Relaxed point defects in Bi4Ta2O11 (P-1)

Each is one defect in a periodic cell, named by the atoms that it adds and removes. Nearby atoms may have rearranged, and its site needn't be the most stable one. Unless it was free, the lattice is the bulk crystal's, which may come from another functional.

N in place of one O atom (Bi16NO43Ta8, charge -1), loosely relaxed in r2SCAN:
68
Lattice="6.5991 -7.6641 0.016 -6.6272 -7.6697 -0.0059 -0.0446 5.7658 -9.7664" pbc="T T T"
Bi -4.996 -2.851 -9.587
Bi 1.69 1.018 -9.581
Bi 1.621 -6.605 -9.512
Bi 1.571 -2.911 -9.51
O -2.744 -6.583 -8.796
O -2.724 1.101 -8.796
O 0.205 -8.665 -8.745
N 0.465 -4.726 -8.703
O -2.598 -3.011 -8.736
O 4.01 -3.045 -8.727
O 0.211 -1.019 -8.75
O 0.531 2.996 -8.622
O 1.827 -7.021 -7.193
O -4.773 -2.557 -7.201
O 1.851 -2.541 -7.188
O 1.831 0.667 -7.18
O -2.286 -0.951 -6.968
O 4.334 -0.955 -6.985
Bi 0.36 -8.615 -6.656
Ta -2.797 -6.72 -6.7
Ta 3.826 -6.703 -6.7
O -3.209 -4.791 -6.719
O 3.398 -4.788 -6.687
Ta -2.765 -2.868 -6.736
Ta 3.847 -2.871 -6.711
Bi 0.382 -0.933 -6.672
Bi 0.671 -4.771 -6.559
O -0.912 -6.377 -6.488
O -0.883 1.319 -6.516
Bi 0.713 2.904 -6.527
O -0.92 -3.199 -6.317
O 5.715 -3.208 -6.317
O -3.32 -6.961 -4.884
O 3.299 -6.962 -4.881
O -3.393 -2.627 -4.881
O 3.25 -2.592 -4.887
O 0.836 -6.362 -3.402
O -5.785 -6.344 -3.411
Bi -0.765 -4.813 -3.258
O 0.821 -3.235 -3.281
Bi -0.798 -12.461 -3.21
O 0.818 -10.886 -3.178
Bi -0.473 -8.643 -3.112
O 3.17 -4.774 -3.123
Bi -0.421 -0.968 -3.108
Ta -3.936 -6.708 -3.008
Ta 2.691 -6.695 -3.017
O -3.47 -4.788 -3.034
Ta -3.888 -2.864 -3.041
Ta 2.71 -2.873 -3.037
O 2.188 -0.96 -2.862
O 2.233 -8.611 -2.779
O -1.914 -10.236 -2.595
O -1.904 -7.02 -2.599
O 4.71 -7.014 -2.565
O -1.879 -2.57 -2.593
O -0.589 -4.908 -1.15
O -0.623 -12.574 -1.107
O 2.593 -6.448 -1.054
O -0.327 -8.559 -1.021
O -4.039 -6.669 -1.04
O 2.585 -2.971 -1.002
O -0.272 -0.888 -1.02
O 2.705 -10.631 -0.948
Bi -1.675 -6.724 -0.224
Bi 4.923 -6.735 -0.193
Bi -1.722 -2.902 -0.195
Bi -1.619 -10.555 -0.119

N in place of one O atom (Bi16NO43Ta8, charge +1), loosely relaxed in r2SCAN:
68
Lattice="6.5991 -7.6641 0.016 -6.6272 -7.6697 -0.0059 -0.0446 5.7658 -9.7664" pbc="T T T"
Bi 1.633 -6.63 -9.56
Bi -4.961 -2.841 -9.584
Bi 1.701 1.028 -9.566
Bi 1.622 -2.854 -9.486
O -2.734 1.054 -8.853
O 0.211 -8.589 -8.773
O -2.753 -6.62 -8.841
O -2.599 -2.95 -8.783
O 3.764 -2.925 -8.808
O 0.301 -1.098 -8.777
N 0.572 -4.619 -8.72
O 0.609 2.886 -8.678
O 1.821 -7 -7.241
O -4.767 -2.533 -7.203
O 1.814 0.695 -7.228
O 1.825 -2.519 -7.131
O -2.305 -0.926 -6.937
O 4.275 -0.944 -6.914
Ta 3.815 -6.674 -6.755
O -3.225 -4.773 -6.823
O 3.378 -4.767 -6.828
Ta -2.761 -2.861 -6.769
Bi 0.372 -8.583 -6.689
Ta -2.793 -6.688 -6.733
Ta 3.825 -2.858 -6.677
Bi 0.351 -0.926 -6.672
O -0.909 -6.324 -6.62
O 5.704 -3.208 -6.564
O -0.904 1.338 -6.568
Bi 0.721 2.887 -6.573
Bi 0.702 -4.719 -6.546
O -0.9 -3.171 -6.38
O -3.307 -6.841 -4.88
O 3.253 -6.797 -4.887
O -3.325 -2.741 -4.885
O 3.327 -2.798 -4.818
O 0.822 -10.938 -3.254
O -5.776 -6.379 -3.343
O 0.81 -6.378 -3.326
Bi -0.771 -12.487 -3.198
Bi -0.751 -4.787 -3.222
O 0.839 -3.221 -3.227
Bi -0.413 -8.645 -3.102
Ta -3.898 -2.89 -3.073
Bi -0.427 -0.981 -3.083
O 2.185 -8.649 -2.998
Ta 2.684 -6.762 -3.047
Ta -3.907 -6.725 -3.002
O -3.481 -4.795 -2.866
Ta 2.728 -2.9 -2.945
O 2.25 -0.979 -2.853
O 3.058 -4.846 -2.708
O 4.667 -7.042 -2.552
O -1.887 -10.254 -2.52
O -1.889 -7.057 -2.549
O -1.889 -2.586 -2.549
O -0.598 -12.555 -1.104
O -0.642 -4.817 -1.112
O -0.154 -8.617 -1.014
O -4.01 -6.681 -0.981
O -0.292 -0.916 -0.992
O 2.61 -10.402 -0.939
O 2.448 -6.961 -0.89
O 2.64 -2.877 -0.911
Bi -1.642 -10.534 -0.16
Bi -1.691 -6.69 -0.233
Bi 4.936 -6.717 -0.184
Bi -1.74 -2.851 -0.218

N in place of one O atom (Bi16NO43Ta8, charge +3), loosely relaxed in r2SCAN:
68
Lattice="6.5991 -7.6641 0.016 -6.6272 -7.6697 -0.0059 -0.0446 5.7658 -9.7664" pbc="T T T"
Bi -5.013 -2.861 -9.7
Bi 1.592 -6.749 -9.642
Bi 1.653 1.049 -9.606
Bi 1.605 -2.693 -9.54
O 0.227 -8.615 -8.751
O -2.715 -6.605 -8.798
O -2.658 -2.953 -8.793
O 3.93 -2.931 -8.823
O -2.791 0.923 -8.782
O 0.255 -0.919 -8.749
O 0.624 2.955 -8.685
N -0.137 -4.139 -7.678
O -4.798 -2.564 -7.194
O 1.954 -2.318 -7.194
O 1.869 0.773 -7.234
O 1.801 -7.017 -7.048
O -2.216 -8.62 -6.929
O 3.325 -4.804 -6.856
Ta -2.711 -6.679 -6.757
O -0.773 -3.488 -6.822
Ta 3.798 -2.878 -6.769
Ta -2.984 -2.82 -6.802
O -2.197 -1 -6.843
Ta -2.696 0.889 -6.795
Bi 0.145 -8.668 -6.651
O -3.05 -4.753 -6.719
Bi 0.513 -0.781 -6.662
O -0.865 1.344 -6.596
Bi 0.699 2.912 -6.569
O 5.711 -3.211 -6.524
O -0.814 -6.414 -6.45
Bi 1.138 -5.276 -5.999
O -3.354 -6.962 -4.946
O 3.29 -6.727 -4.894
O 3.292 -2.806 -4.86
O -3.188 -2.692 -4.884
O -5.784 -6.384 -3.481
O 0.847 -6.349 -3.496
O 0.832 -10.913 -3.334
Bi -0.751 -12.489 -3.225
Bi -0.801 -4.784 -3.188
O 0.831 -3.19 -3.222
Bi -0.466 -8.633 -3.094
Ta -3.922 -6.705 -3.117
O -3.45 -4.806 -3.079
Ta -3.906 -2.896 -3.067
Bi -0.458 -1.003 -3.098
Ta 2.709 -6.737 -3.03
Ta 2.723 -2.88 -3.022
O 2.22 -8.638 -2.928
O -4.371 -8.619 -2.76
O 3.053 -4.805 -2.736
O -1.933 -7.01 -2.576
O 4.677 -7.027 -2.558
O -1.899 -10.246 -2.532
O -1.895 -2.591 -2.509
O -0.485 -12.567 -1.131
O -0.581 -4.87 -1.099
O 2.622 -10.669 -0.994
O -0.283 -8.579 -1.005
O -4.145 -6.461 -1.027
O -0.328 -0.956 -0.999
O 2.45 -6.82 -0.937
O 2.698 -2.862 -0.9
Bi -1.767 -10.492 -0.206
Bi -1.671 -6.704 -0.231
Bi 4.965 -6.712 -0.199
Bi -1.784 -2.864 -0.213

N in place of one O atom (Bi16NO43Ta8, atomic moments summing to 0.8 μB), loosely relaxed in r2SCAN:
68
Lattice="6.5991 -7.6641 0.016 -6.6272 -7.6697 -0.0059 -0.0446 5.7658 -9.7664" pbc="T T T"
Bi -4.968 -2.855 -9.589
Bi 1.689 1.015 -9.567
Bi 1.625 -6.633 -9.54
Bi 1.615 -2.858 -9.516
O 0.199 -8.604 -8.752
O -2.742 -6.627 -8.829
O -2.598 -2.947 -8.768
O 3.92 -2.937 -8.781
O 0.239 -1.005 -8.76
O -2.716 1.041 -8.832
N 0.5 -4.708 -8.697
O 0.582 2.912 -8.65
O 1.827 -7.013 -7.219
O -4.765 -2.541 -7.186
O 1.82 0.69 -7.224
O 1.839 -2.521 -7.148
O -2.298 -0.933 -6.919
O 4.295 -0.946 -6.909
O -3.21 -4.776 -6.816
O 3.382 -4.774 -6.832
Ta -2.759 -2.861 -6.753
Bi 0.372 -8.599 -6.673
Ta -2.79 -6.697 -6.73
Ta 3.821 -6.682 -6.729
Ta 3.842 -2.864 -6.712
Bi 0.365 -0.923 -6.669
O -0.91 -6.345 -6.544
Bi 0.694 -4.745 -6.526
O 5.72 -3.21 -6.456
O -0.898 1.34 -6.526
Bi 0.725 2.889 -6.55
O -0.9 -3.18 -6.369
O -3.341 -6.858 -4.897
O 3.262 -6.823 -4.882
O -3.332 -2.724 -4.873
O 3.315 -2.772 -4.844
O -5.79 -6.363 -3.371
O 0.815 -6.373 -3.349
O 0.83 -3.229 -3.263
Bi -0.785 -12.476 -3.203
O 0.822 -10.923 -3.243
Bi -0.757 -4.797 -3.243
Bi -0.446 -8.639 -3.108
Bi -0.427 -0.979 -3.096
Ta -3.925 -6.718 -3.011
Ta 2.683 -6.736 -3.017
Ta -3.897 -2.887 -3.05
Ta 2.716 -2.887 -2.986
O 2.203 -8.641 -2.913
O -3.478 -4.799 -2.912
O 2.223 -0.972 -2.899
O 3.096 -4.816 -2.813
O -1.904 -7.039 -2.592
O 4.687 -7.033 -2.568
O -1.884 -2.578 -2.558
O -1.901 -10.246 -2.547
O -0.594 -12.536 -1.107
O -0.621 -4.844 -1.135
O -0.25 -8.608 -1.021
O 2.504 -6.769 -0.951
O -4.034 -6.707 -1.012
O -0.272 -0.918 -1.01
O 2.651 -10.52 -0.936
O 2.606 -2.875 -0.945
Bi -1.629 -10.527 -0.154
Bi -1.689 -6.696 -0.227
Bi 4.93 -6.733 -0.185
Bi -1.732 -2.872 -0.212

N in place of one O atom (Bi16NO43Ta8, charge +2, atomic moments summing to 0.7 μB), loosely relaxed in r2SCAN:
68
Lattice="6.5991 -7.6641 0.016 -6.6272 -7.6697 -0.0059 -0.0446 5.7658 -9.7664" pbc="T T T"
Bi -5.005 -2.875 -9.664
Bi 1.606 -6.737 -9.643
Bi 1.675 1.038 -9.59
Bi 1.587 -2.684 -9.535
O -2.716 -6.597 -8.785
O -2.691 -2.978 -8.821
O 3.975 -2.955 -8.801
O 0.248 -0.942 -8.769
O -2.81 0.951 -8.786
O 0.253 -8.637 -8.739
O 0.618 2.964 -8.669
N -0.168 -4.063 -7.845
O -4.758 -2.585 -7.173
O 1.97 -2.313 -7.215
O 1.851 0.73 -7.233
O 1.767 -6.966 -7.052
O -2.188 -8.628 -6.954
O -0.778 -3.33 -6.898
O -2.255 -0.976 -6.893
O 3.32 -4.789 -6.822
Ta 3.823 -2.874 -6.767
Ta -2.91 -2.846 -6.793
Ta -2.738 -6.701 -6.743
Ta 3.862 -6.746 -6.748
O -3.087 -4.787 -6.708
Bi 0.467 -0.845 -6.674
Bi 0.194 -8.661 -6.642
O -0.892 1.35 -6.595
Bi 0.707 2.897 -6.555
O 5.72 -3.222 -6.461
O -0.853 -6.448 -6.373
Bi 0.968 -5.139 -6.19
O -3.387 -7.02 -4.941
O 3.315 -6.804 -4.867
O -3.141 -2.683 -4.883
O 3.279 -2.748 -4.865
O -5.789 -6.38 -3.478
O 0.841 -6.377 -3.381
O 0.85 -10.916 -3.342
Bi -0.753 -12.483 -3.212
Bi -0.764 -4.796 -3.197
O 0.836 -3.193 -3.201
Bi -0.466 -8.612 -3.096
Ta -3.931 -6.707 -3.115
O -3.44 -4.819 -3.134
Ta -3.886 -2.905 -3.073
Bi -0.453 -1.002 -3.08
Ta 2.715 -6.736 -3.018
Ta 2.737 -2.871 -3.024
O 2.251 -8.65 -2.882
O 3.083 -4.8 -2.802
O -4.385 -8.619 -2.741
O -1.944 -7.019 -2.576
O -1.897 -10.233 -2.548
O 4.693 -7.023 -2.528
O -1.882 -2.596 -2.507
O -0.479 -12.582 -1.128
O -0.595 -4.882 -1.096
O 2.651 -10.741 -1.018
O -0.294 -8.551 -1.01
O -4.138 -6.448 -1.034
O -0.323 -0.957 -0.989
O 2.49 -6.769 -0.917
O 2.698 -2.889 -0.904
Bi -1.749 -10.491 -0.181
Bi -1.693 -6.704 -0.225
Bi 4.974 -6.736 -0.185
Bi -1.774 -2.885 -0.205
